Relaxed structures from a DFT study of gaseous SnCl(NMe2); name: chloro(dimethylamido)tin

They can include metastable forms and fragments. An ion may have rearranged or come apart. Learned potentials proposed many of the starting structures.

The neutral form of SnCl(NMe2) (2 C, 1 Cl, 6 H, 1 N and 1 Sn atoms, singlet), relaxed in ωB97X-D3(BJ):
11
pbc="F F F"
Sn -0.762 -2.104 0.613
Cl 0.138 -3.15 -1.323
C 0.6 0.235 -0.954
N -0.155 -0.24 0.189
C -0.488 0.822 1.12
H 0.03 0.99 -1.512
H 0.833 -0.589 -1.626
H 1.542 0.701 -0.633
H 0.415 1.305 1.517
H -1.096 1.599 0.639
H -1.058 0.431 1.97

The anion of SnCl(NMe2) (2 C, 1 Cl, 6 H, 1 N and 1 Sn atoms, charge -1, doublet), relaxed in ωB97X-D3(BJ):
11
pbc="F F F"
Sn -0.873 -0.497 2.153
Cl -1.657 1.89 1.776
C 1.262 0.226 0.112
N 0.11 -0.626 0.293
C -0.727 -0.594 -0.883
H 0.992 1.281 -0.079
H 1.893 0.206 1.007
H 1.879 -0.112 -0.741
H -1.605 -1.232 -0.742
H -0.182 -0.963 -1.771
H -1.092 0.422 -1.125
